Relaxed structures: C2/m In2Si2O7(110) on R-3m NaErS2(10-11)

4 cells of In2Si2O7(110) on 4 of NaErS2(10-11), with [1-12] along [01-1-1]; the film is strained by +3.5% and −1.0% in the plane and −1.1% along its normal. The learned potential PET-MAD placed the film on the substrate, for up to three pairs of terminations. DFT then relaxed up to 6 Å on each side of the interface, with the rest of the substrate held and the rest of the film rigid, and the same atoms of each slab alone.

The interface (24 Er, 32 In, 24 Na, 112 O, 48 S and 32 Si atoms), relaxed in r2SCAN+rVV10:
272
Lattice="-1.957 6.6425 0 -13.6989 -6.6425 0 0 0 53.76" pbc="T T F"
Na -11.776 -3.232 6.68
Na -5.905 3.411 6.68
S -9.813 -1.504 7.204
S -13.67 -1.426 7.157
S -5.842 -1.426 7.157
S -3.942 5.139 7.204
Er -7.85 -0.109 8.2
Er -11.719 -0.019 8.243
Er -3.891 -0.019 8.243
Er -1.979 6.533 8.2
S -11.766 -4.872 8.92
S -5.895 1.771 8.92
S -9.76 1.732 8.973
S -1.931 1.732 8.973
Na -9.756 -2.959 9.737
Na -13.728 -2.946 9.722
Na -7.857 3.697 9.722
Na -3.885 3.684 9.737
S -11.753 -1.014 10.688
S -7.817 -1.022 10.684
S -3.925 -1.014 10.688
S -1.946 5.621 10.684
Er -13.702 0.737 11.497
Er -9.78 0.727 11.493
Er -5.874 0.737 11.497
Er -1.952 0.727 11.493
S -13.699 -4.248 12.39
S -9.785 -4.248 12.39
S -7.828 2.394 12.39
S -3.914 2.394 12.39
Na -11.742 -2.306 13.202
Na -7.828 -2.306 13.202
Na -5.871 4.336 13.202
Na -1.957 4.336 13.202
S -13.699 -0.364 14.013
S -9.785 -0.364 14.013
S -5.871 -0.364 14.013
S -1.957 -0.364 14.013
Er -13.699 -5.339 14.872
Er -11.742 1.303 14.872
Er -7.828 1.303 14.872
Er -3.914 1.303 14.872
S -11.742 -3.672 15.73
S -7.828 -3.672 15.73
S -5.871 2.971 15.73
S -1.957 2.971 15.73
Na -13.699 -1.73 16.542
Na -9.785 -1.73 16.542
Na -5.871 -1.73 16.542
Na -3.914 4.913 16.542
S -13.699 -6.43 17.353
S -11.742 0.212 17.353
S -7.828 0.212 17.353
S -3.914 0.212 17.353
Er -11.742 -4.763 18.212
Er -9.785 1.88 18.212
Er -5.871 1.88 18.212
Er -1.957 1.88 18.212
S -13.699 -3.095 19.071
S -9.785 -3.095 19.071
S -7.828 3.547 19.071
S -3.914 3.547 19.071
Na -11.742 -1.153 19.882
Na -7.828 -1.153 19.882
Na -3.914 -1.153 19.882
Na -1.957 5.489 19.882
S -13.699 0.789 20.693
S -9.785 0.789 20.693
S -5.871 0.789 20.693
S -1.957 0.789 20.693
Er -13.652 -4.177 21.545
Er -3.955 2.426 21.523
Er -9.805 -4.119 21.597
Er -7.838 2.462 21.611
S -1.992 4.124 22.326
S -11.78 -2.457 22.421
S -7.829 -2.474 22.434
S -5.833 4.008 22.57
Na -1.89 -0.603 23.131
Na -9.868 -0.464 23.104
Na -5.879 -0.62 23.162
Na -13.694 -0.476 23.262
S -3.87 1.2 23.968
S -13.659 -5.208 24.072
S -8.009 1.34 24.056
S -11.839 1.626 24.151
Er -1.938 3.008 24.641
Er -7.865 -3.402 25.007
Er -11.9 -3.354 25.135
Er -5.939 2.565 25.076
S -9.831 -1.575 25.522
S -5.62 -2.041 25.616
S -14.081 -1.824 25.619
S -3.915 4.03 26.117
Na -3.365 -0.196 26.227
Na -11.264 0.547 26.438
O -8.204 -3.284 27.211
O -11.9 -3.671 27.263
O -6.104 2.151 27.252
O -1.837 1.053 27.418
O -12.174 -0.952 27.671
O -9.38 0.89 27.718
In -9.167 -1.258 27.892
O -4.894 -0.247 27.864
In -5.011 -2.414 27.961
In -2.651 3.049 28.021
In -14.037 -0.34 28.116
O -2.221 5.309 28.055
Si -12.024 -2.459 28.306
Si -5.454 1.157 28.386
Si -9.685 2.321 28.384
Si -1.169 0.002 28.469
O -4.244 2.041 29.102
O -8.453 3.168 29.1
O -13.61 -5.876 29.215
O -10.652 -2.243 29.161
O -13.354 -2.5 29.311
O -2.29 -0.609 29.453
O -6.556 0.911 29.538
O -10.867 2.245 29.475
O -8.524 -0.864 29.882
O -13.042 0.733 29.902
O -1.815 2.749 29.909
O -6.176 4.29 29.908
Si -14.224 -3.139 30.571
Si -7.396 0.066 30.625
Si -11.833 1.595 30.603
Si -4.986 5.167 30.614
In -10.328 -1.567 31.11
In -14.805 0.304 31.13
In -3.551 1.902 31.082
In -7.918 3.471 31.105
O -13.301 -4.17 31.422
O -6.419 -0.984 31.413
O -10.857 0.565 31.438
O -3.981 4.119 31.373
O -10.355 -3.753 31.533
O -14.75 -1.863 31.459
O -3.539 -0.246 31.577
O -7.953 1.311 31.558
O -7.556 -3.364 32.601
O -11.96 -1.703 32.601
O -8.979 -0.996 32.617
O -0.707 -0.043 32.601
O -13.382 0.664 32.617
O -5.11 1.618 32.601
O -2.13 2.325 32.617
O -6.533 3.986 32.617
In -11.935 -3.852 33.021
In -5.086 -0.531 33.021
In -9.489 1.129 33.021
In -2.64 4.451 33.021
Si -8.078 -2.063 33.462
Si -12.481 -0.402 33.462
Si -1.229 1.259 33.462
Si -5.632 2.919 33.462
O -13.69 -4.617 34.206
O -6.84 -1.296 34.206
O -11.243 0.365 34.206
O -4.394 3.686 34.206
O -9.055 -2.623 34.613
O -13.458 -0.962 34.613
O -2.206 0.698 34.613
O -6.609 2.359 34.613
O -11.276 -3.951 35.018
O -4.426 -0.63 35.018
O -8.83 1.031 35.018
O -1.98 4.352 35.018
Si -10.038 -3.182 35.76
Si -14.441 -1.522 35.76
Si -3.188 0.139 35.76
Si -7.592 1.8 35.76
In -13.031 -4.713 36.203
In -6.182 -1.391 36.203
In -10.585 0.269 36.203
In -3.736 3.59 36.203
O -9.136 -4.248 36.605
O -13.539 -2.587 36.605
O -10.563 -1.883 36.622
O -2.286 -0.927 36.605
O -14.966 -0.223 36.622
O -6.69 0.734 36.605
O -3.714 1.438 36.622
O -8.117 3.099 36.622
O -11.624 -4.262 37.739
O -7.755 -1.647 37.723
O -4.774 -0.94 37.739
O -12.158 0.013 37.723
O -9.177 0.72 37.739
O -0.905 1.674 37.723
O -5.308 3.335 37.723
O -2.328 4.042 37.739
In -12.134 -2.136 38.144
In -5.284 1.185 38.144
In -9.687 2.846 38.144
In -2.838 6.167 38.144
Si -8.276 -0.346 38.585
Si -12.68 1.314 38.585
Si -1.427 2.975 38.585
Si -5.83 4.636 38.585
O -9.485 -4.561 39.329
O -13.888 -2.9 39.329
O -2.635 -1.24 39.329
O -7.038 0.421 39.329
O -9.254 -0.907 39.735
O -13.657 0.754 39.735
O -2.404 2.415 39.735
O -6.807 4.075 39.735
O -11.474 -2.235 40.14
O -4.625 1.086 40.14
O -9.028 2.747 40.14
O -2.178 6.068 40.14
Si -10.236 -1.466 40.882
Si -14.639 0.195 40.882
Si -3.387 1.855 40.882
Si -7.79 3.516 40.882
In -13.229 -2.996 41.325
In -6.38 0.325 41.325
In -10.783 1.986 41.325
In -3.934 5.307 41.325
O -13.208 -5.149 41.744
O -9.334 -2.531 41.727
O -6.358 -1.827 41.744
O -13.737 -0.871 41.727
O -10.761 -0.167 41.744
O -2.485 0.79 41.727
O -6.888 2.451 41.727
O -3.912 3.155 41.744
O -10.417 -4.911 42.763
O -3.568 -1.59 42.763
O -7.971 0.071 42.763
O -1.122 3.392 42.763
O -11.9 -2.584 42.95
O -5.05 0.738 42.95
O -9.454 2.398 42.95
O -2.604 5.719 42.95
In -7.93 -2.058 43.264
In -12.333 -0.397 43.264
In -1.081 1.264 43.264
In -5.484 2.924 43.264
Si -10.939 -3.669 43.7
Si -4.089 -0.347 43.7
Si -8.493 1.313 43.7
Si -1.643 4.635 43.7
O -9.71 -2.83 44.373
O -14.113 -1.169 44.373
O -2.86 0.491 44.373
O -7.263 2.152 44.373
O -11.749 -4.432 44.872
O -4.9 -1.111 44.872
O -9.303 0.55 44.872
O -2.453 3.871 44.872
O -7.366 -1.893 45.329
O -11.769 -0.232 45.329
O -0.516 1.429 45.329
O -4.919 3.089 45.329
Si -12.832 -4.642 46.074
Si -5.982 -1.321 46.074
Si -10.386 0.34 46.074
Si -3.536 3.661 46.074
In -9.039 -2.776 46.331
In -13.442 -1.115 46.331
In -2.189 0.546 46.331
In -6.592 2.206 46.331
O -13.092 -3.16 46.746
O -6.243 0.161 46.746
O -10.646 1.822 46.746
O -3.796 5.143 46.746
O -12.321 -5.921 46.975
O -5.471 -2.6 46.975
O -9.874 -0.939 46.975
O -3.025 2.382 46.975

The strained slab of C2/m In2Si2O7(110) alone (32 In, 112 O and 32 Si atoms), relaxed in r2SCAN+rVV10:
176
Lattice="-1.957 6.6425 0 -13.6989 -6.6425 0 0 0 33.6" pbc="T T F"
O -8.476 -2.502 7.009
O -12.879 -0.842 7.009
O -1.626 0.819 7.008
O -6.03 2.48 7.008
O -12.118 -3.611 7.237
O -5.268 -0.289 7.237
O -9.671 1.371 7.236
O -2.821 4.692 7.237
In -11.761 -5.654 7.641
In -4.912 -2.333 7.641
In -9.315 -0.672 7.64
In -2.465 2.649 7.641
Si -7.965 -3.786 7.906
Si -12.368 -2.125 7.907
Si -1.116 -0.465 7.906
Si -5.519 1.196 7.906
O -10.98 -1.558 8.647
O -15.383 0.103 8.647
O -4.13 1.764 8.647
O -8.534 3.424 8.647
O -9.036 -3.986 9.118
O -13.44 -2.326 9.118
O -2.187 -0.665 9.118
O -6.59 0.995 9.118
O -8.638 -0.615 9.593
O -13.041 1.046 9.593
O -1.788 2.707 9.593
O -6.192 4.368 9.593
Si -9.856 -4.76 10.275
Si -14.259 -3.1 10.275
Si -3.006 -1.439 10.275
Si -7.41 0.221 10.275
In -10.419 -1.393 10.71
In -14.822 0.267 10.71
In -3.569 1.928 10.71
In -7.973 3.588 10.71
O -13.304 -4.191 11.028
O -6.454 -0.869 11.027
O -10.858 0.791 11.027
O -4.008 4.113 11.027
O -10.38 -3.52 11.217
O -14.783 -1.86 11.217
O -3.531 -0.199 11.217
O -7.934 1.461 11.217
O -7.595 -3.282 12.229
O -11.998 -1.622 12.229
O -9.017 -0.915 12.244
O -0.745 0.039 12.229
O -13.421 0.746 12.244
O -5.148 1.7 12.229
O -2.168 2.406 12.244
O -6.571 4.067 12.244
In -11.974 -3.771 12.649
In -5.124 -0.45 12.649
In -9.527 1.211 12.649
In -2.678 4.532 12.649
Si -8.116 -1.981 13.09
Si -12.52 -0.321 13.09
Si -1.267 1.34 13.09
Si -5.67 3.001 13.09
O -13.728 -4.535 13.834
O -6.878 -1.214 13.834
O -11.282 0.447 13.834
O -4.432 3.768 13.834
O -9.093 -2.542 14.24
O -13.497 -0.881 14.24
O -2.244 0.78 14.24
O -6.647 2.44 14.24
O -11.314 -3.87 14.645
O -4.465 -0.549 14.645
O -8.868 1.112 14.645
O -2.018 4.433 14.645
Si -10.076 -3.101 15.387
Si -14.479 -1.44 15.387
Si -3.227 0.22 15.387
Si -7.63 1.881 15.387
In -13.069 -4.631 15.83
In -6.22 -1.31 15.83
In -10.623 0.351 15.83
In -3.774 3.672 15.83
O -9.174 -4.166 16.232
O -13.577 -2.506 16.232
O -10.601 -1.802 16.249
O -2.325 -0.845 16.232
O -15.005 -0.141 16.249
O -6.728 0.815 16.232
O -3.752 1.519 16.249
O -8.155 3.18 16.249
O -11.662 -4.18 17.366
O -7.793 -1.566 17.351
O -4.812 -0.859 17.366
O -12.196 0.095 17.351
O -9.216 0.802 17.366
O -0.943 1.755 17.351
O -5.347 3.416 17.351
O -2.366 4.123 17.366
In -7.769 -3.715 17.771
In -12.172 -2.055 17.771
In -0.919 -0.394 17.771
In -5.322 1.267 17.771
Si -8.315 -0.265 18.212
Si -12.718 1.396 18.212
Si -1.465 3.057 18.212
Si -5.868 4.717 18.212
O -9.523 -4.479 18.956
O -13.926 -2.819 18.956
O -2.673 -1.158 18.956
O -7.077 0.502 18.956
O -9.292 -0.825 19.363
O -13.695 0.835 19.363
O -2.442 2.496 19.363
O -6.845 4.157 19.363
O -11.512 -2.153 19.767
O -4.663 1.168 19.767
O -9.066 2.829 19.767
O -2.217 6.15 19.767
Si -10.274 -1.384 20.509
Si -14.678 0.276 20.509
Si -3.425 1.937 20.509
Si -7.828 3.597 20.509
In -13.268 -2.915 20.952
In -6.418 0.406 20.952
In -10.821 2.067 20.952
In -3.972 5.388 20.952
O -13.246 -5.067 21.372
O -9.372 -2.45 21.355
O -6.396 -1.746 21.372
O -13.776 -0.789 21.355
O -10.8 -0.085 21.372
O -2.523 0.871 21.355
O -6.926 2.532 21.355
O -3.95 3.236 21.372
O -10.456 -4.829 22.39
O -3.606 -1.508 22.39
O -8.009 0.153 22.39
O -1.16 3.474 22.39
O -11.938 -2.502 22.577
O -5.088 0.819 22.577
O -9.492 2.48 22.577
O -2.642 5.801 22.577
In -7.968 -1.976 22.891
In -12.371 -0.316 22.891
In -1.119 1.345 22.891
In -5.522 3.006 22.891
Si -10.977 -3.587 23.328
Si -4.128 -0.266 23.328
Si -8.531 1.395 23.328
Si -1.681 4.716 23.328
O -9.748 -2.749 24
O -14.151 -1.088 24
O -2.898 0.573 24
O -7.302 2.233 24
O -11.787 -4.351 24.5
O -4.938 -1.029 24.5
O -9.341 0.631 24.5
O -2.492 3.953 24.5
O -7.404 -1.811 24.957
O -11.807 -0.151 24.957
O -0.554 1.51 24.957
O -4.958 3.171 24.957
Si -12.87 -4.561 25.701
Si -6.021 -1.239 25.701
Si -10.424 0.421 25.701
Si -3.574 3.743 25.701
In -9.077 -2.694 25.958
In -13.48 -1.034 25.958
In -2.227 0.627 25.958
In -6.63 2.288 25.958
O -13.13 -3.079 26.373
O -6.281 0.242 26.373
O -10.684 1.903 26.373
O -3.835 5.224 26.373
O -12.359 -5.839 26.603
O -5.509 -2.518 26.603
O -9.913 -0.858 26.603
O -3.063 2.464 26.603
